Relaxed structures from a DFT study of the reaction AlH3(N(CH3)3)* → AlH2(N(CH3)3)* + H* on Al-terminated θ-CuAl2(001) precovered with 2.2 acac per nm²

They can include metastable forms and reference structures, such as a clean host or a free molecule. Learned potentials proposed many of the starting structures, and made any amorphous part.

A slab (Al80C20Cu30H28O8), relaxed in rev-vdW-DF2 with the first 60 atoms held:
166
Lattice="13.5152 0 0 0 13.5152 0 0 0 25" pbc="T T F"
Al 2.275 0.068 6
Al 5.474 0.428 6
Al 13.447 2.275 6
Al 3.131 2.635 6
Al 7.681 2.771 6
Al 10.88 3.131 6
Al 5.338 4.978 6
Al 8.537 5.338 6
Al 13.087 5.474 6
Al 2.771 5.834 6
Al 10.744 7.681 6
Al 0.428 8.041 6
Al 4.978 8.177 6
Al 8.177 8.537 6
Al 2.635 10.384 6
Al 5.834 10.744 6
Al 10.384 10.88 6
Al 0.068 11.24 6
Al 8.041 13.087 6
Al 11.24 13.447 6
Cu 0 0 7.218
Cu 9.461 1.352 7.218
Cu 5.406 2.703 7.218
Cu 1.352 4.055 7.218
Cu 10.812 5.406 7.218
Cu 6.758 6.758 7.218
Cu 2.703 8.109 7.218
Cu 12.164 9.461 7.218
Cu 8.109 10.812 7.218
Cu 4.055 12.164 7.218
Al 3.987 0.924 8.435
Al 7.186 1.284 8.435
Al 11.736 1.419 8.435
Al 1.419 1.779 8.435
Al 9.393 3.627 8.435
Al 12.591 3.987 8.435
Al 3.627 4.122 8.435
Al 6.826 4.482 8.435
Al 1.284 6.33 8.435
Al 4.482 6.69 8.435
Al 9.033 6.826 8.435
Al 12.232 7.186 8.435
Al 6.69 9.033 8.435
Al 9.889 9.393 8.435
Al 0.924 9.529 8.435
Al 4.122 9.889 8.435
Al 12.096 11.736 8.435
Al 1.779 12.096 8.435
Al 6.33 12.232 8.435
Al 9.529 12.591 8.435
Cu 0 0 9.653
Cu 9.461 1.352 9.653
Cu 5.406 2.703 9.653
Cu 1.352 4.055 9.653
Cu 10.812 5.406 9.653
Cu 6.758 6.758 9.653
Cu 2.703 8.109 9.653
Cu 12.164 9.461 9.653
Cu 8.109 10.812 9.653
Cu 4.055 12.164 9.653
Al 2.268 0.11 10.788
Al 5.502 0.435 10.839
Al 10.95 3.129 10.779
Al 5.33 4.994 10.751
Al 13.083 5.476 10.773
Al 2.785 5.823 10.826
Al 0.404 8.014 10.805
Al 4.997 8.202 10.809
Al 2.652 10.379 10.838
Al 5.847 10.741 10.791
Al 0.109 11.228 10.766
Al 11.186 13.344 10.801
Al 13.493 2.278 10.885
Al 3.115 2.662 10.904
Al 7.645 2.782 10.896
Al 8.543 5.39 10.89
Al 10.732 7.672 10.921
Al 8.191 8.54 10.922
Al 10.343 10.796 10.918
Al 8.066 13.08 10.906
Cu 13.455 0.019 12.137
Cu 5.362 2.729 12.14
Cu 1.365 4.086 12.076
Cu 6.742 6.778 12.063
Cu 2.703 8.128 12.135
Cu 12.179 9.431 12.076
Cu 4.02 12.142 12.09
Cu 9.426 1.368 12.189
Cu 10.819 5.402 12.18
Cu 8.121 10.811 12.202
Al 3.829 0.896 13.037
Al 11.745 1.581 12.963
Al 9.234 3.682 12.971
Al 1.126 6.414 13.006
Al 4.431 6.573 13.012
Al 4.307 9.845 13.039
Al 12.105 11.689 13.041
Al 6.272 12.242 13.05
Al 0.94 9.643 13.057
Al 1.762 12.151 13.115
Al 1.378 1.838 13.321
Al 12.755 4.342 13.297
Al 6.445 4.648 13.258
Al 9.941 9.342 13.333
Al 7.001 1.251 13.375
Al 3.558 4.049 13.369
Al 8.953 6.833 13.359
Al 12.109 7.253 13.399
Al 6.797 8.952 13.364
Al 9.271 12.739 13.476
O 8.003 4.313 14.237
O 12.406 2.76 14.278
O 10.737 11.888 14.287
C 0.254 2.392 14.947
O 8.568 0.114 14.968
O 6.347 1.754 15.022
O 2.947 3.619 15.015
C 8.447 5.622 14.967
O 7.254 8.327 14.997
C 10.453 10.505 14.963
O 11.704 7.837 15.057
H 10.413 4.744 15.365
H 13.091 0.374 15.467
H 8.392 11.045 15.52
C 0.663 3.637 15.656
C 1.929 4.142 15.709
C 7.25 6.072 15.727
C 6.746 7.338 15.746
C 12.236 8.88 15.723
C 11.717 10.134 15.657
C 0.017 1.266 15.94
H 10.862 1.456 15.916
C 9.562 5.192 15.908
H 2.7 6.131 15.916
H 0.709 8.101 15.925
H 4.764 8.114 15.982
C 9.333 10.697 15.977
C 8.895 0.749 16.06
C 6.708 1.91 16.252
H 13.436 4.078 16.338
H 12.182 10.903 16.289
H 10.781 13.252 16.335
H 0.997 0.972 16.35
H 6.822 5.356 16.444
H 9.947 6.076 16.439
H 9.12 9.716 16.428
C 10.31 0.71 16.517
H 5.289 3.465 16.63
H 9.195 4.458 16.649
C 2.286 5.329 16.555
C 5.589 7.737 16.613
C 13.435 8.541 16.56
C 7.959 1.525 16.75
H 12.9 1.582 16.788
H 9.616 11.392 16.788
C 5.684 2.565 17.127
H 1.421 5.718 17.106
H 0.324 9.422 17.075
H 4.826 1.881 17.241
H 5.222 6.899 17.221
H 3.079 5.055 17.271
H 13.166 7.776 17.308
H 5.883 8.566 17.276
H 10.407 0.999 17.572
H 8.24 1.882 17.74
H 6.079 2.814 18.12
